Relaxed crystal structures

CuFe(CO3)2 (P21), relaxed in r2SCAN+U+rVV10:
{"group": "P2_1", "cell": {"a": 4.549, "b": 10.665, "c": 4.666, "beta": 117.58}, "sites": [["Cu", "2a", 0.1712, 0, 0.3696], ["Fe", "2a", 0.1158, 0.7312, 0.2689], ["C", "2a", 0.2098, 0.3685, 0.3692], ["C", "2a", 0.4678, 0.6105, 0.9374], ["O", "2a", 0.0492, 0.8608, 0.5798], ["O", "2a", 0.1772, 0.3609, 0.0873], ["O", "2a", 0.1995, 0.604, 0.6658], ["O", "2a", 0.2481, 0.104, 0.0607], ["O", "2a", 0.4616, 0.6254, 0.2049], ["O", "2a", 0.4973, 0.3818, 0.6189]]}

CuFe(CO3)2 (P-1), relaxed in r2SCAN+U+rVV10:
{"group": "P-1", "cell": {"a": 5.844, "b": 5.679, "c": 5.572, "alpha": 47.66, "beta": 49.53, "gamma": 47.83}, "sites": [["Cu", "1a", 0, 0, 0], ["Fe", "1h", 0.5, 0.5, 0.5], ["C", "2i", 0.2285, 0.2559, 0.2691], ["O", "2i", 0.4917, 0.9762, 0.269], ["O", "2i", 0.2251, 0.5437, 0.9893], ["O", "2i", 0.9615, 0.2574, 0.5439]]}

CuFe(CO3)2 (P21/c), relaxed in r2SCAN+U+rVV10:
{"group": "P2_1/c", "cell": {"a": 7.217, "b": 4.579, "c": 5.868, "beta": 103.2}, "sites": [["Cu", "2a", 0, 0, 0], ["Fe", "2b", 0.5, 0, 0], ["C", "4e", 0.2443, 0.0062, 0.5165], ["O", "4e", 0.2413, 0.724, 0.5127], ["O", "4e", 0.3886, 0.1355, 0.6483], ["O", "4e", 0.1101, 0.1515, 0.3874]]}

CuFe(CO3)2 (P-1), relaxed in r2SCAN+U+rVV10:
{"group": "P-1", "cell": {"a": 4.674, "b": 4.547, "c": 5.68, "alpha": 115.07, "beta": 67.95, "gamma": 117.44}, "sites": [["Fe", "1a", 0, 0, 0], ["Cu", "1h", 0.5, 0.5, 0.5], ["C", "2i", 0.2715, 0.7692, 0.2535], ["O", "2i", 0.275, 0.4894, 0.2581], ["O", "2i", 0.5385, 0.0439, 0.2628], ["O", "2i", 0.0083, 0.769, 0.2368]]}

CuFe(CO3)2 (C2), relaxed in r2SCAN+U+rVV10:
{"group": "C2", "cell": {"a": 7.644, "b": 4.765, "c": 6.142, "beta": 114.25}, "sites": [["Fe", "2a", 0, 0, 0], ["Cu", "2b", 0, 0.3675, 0.5], ["C", "4c", 0.2197, 0.4907, 0.2392], ["O", "4c", 0.0755, 0.3468, 0.2411], ["O", "4c", 0.3384, 0.3663, 0.1791], ["O", "4c", 0.2695, 0.2534, 0.7044]]}

CuGa(CO3)2 (C2), relaxed in r2SCAN+U+rVV10:
{"group": "C2", "cell": {"a": 8.147, "b": 4.402, "c": 6.849, "beta": 97.39}, "sites": [["Ga", "2a", 0, 0, 0], ["Cu", "2b", 0, 0.068, 0.5], ["C", "4c", 0.25, 0.3494, 0.2181], ["O", "4c", 0.1002, 0.2407, 0.2012], ["O", "4c", 0.3463, 0.2507, 0.0927], ["O", "4c", 0.2919, 0.5374, 0.3511]]}

CuFe(CO3)2 (P-1), relaxed in r2SCAN+U+rVV10:
{"group": "P-1", "cell": {"a": 7.436, "b": 4.602, "c": 5.688, "alpha": 90.62, "beta": 104.08, "gamma": 92.05}, "sites": [["Cu", "1a", 0, 0, 0], ["Cu", "1d", 0.5, 0, 0], ["Fe", "1g", 0, 0.5, 0.5], ["Fe", "1h", 0.5, 0.5, 0.5], ["C", "2i", 0.2411, 1.0011, 0.4761], ["C", "2i", 0.2613, 0.4849, -0.0038], ["O", "2i", 0.2396, 0.7222, 0.4725], ["O", "2i", 0.3755, 0.1465, 0.6129], ["O", "2i", 0.1036, 0.1346, 0.341], ["O", "2i", 0.2722, 0.7617, -0.0181], ["O", "2i", 0.3931, 0.3456, 0.1329], ["O", "2i", 0.1141, 0.3471, 0.8718]]}

CuFe(CO3)2 (C2/m), relaxed in r2SCAN+U+rVV10:
{"group": "C2/m", "cell": {"a": 8.726, "b": 4.854, "c": 6.238, "beta": 120.88}, "sites": [["Fe", "2a", 0, 0, 0], ["Cu", "2c", 0, 0, 0.5], ["C", "4i", 0.4279, 0, 0.2417], ["O", "4i", 0.2661, 0, 0.167], ["O", "8j", 0.5195, 0.2277, 0.2874]]}
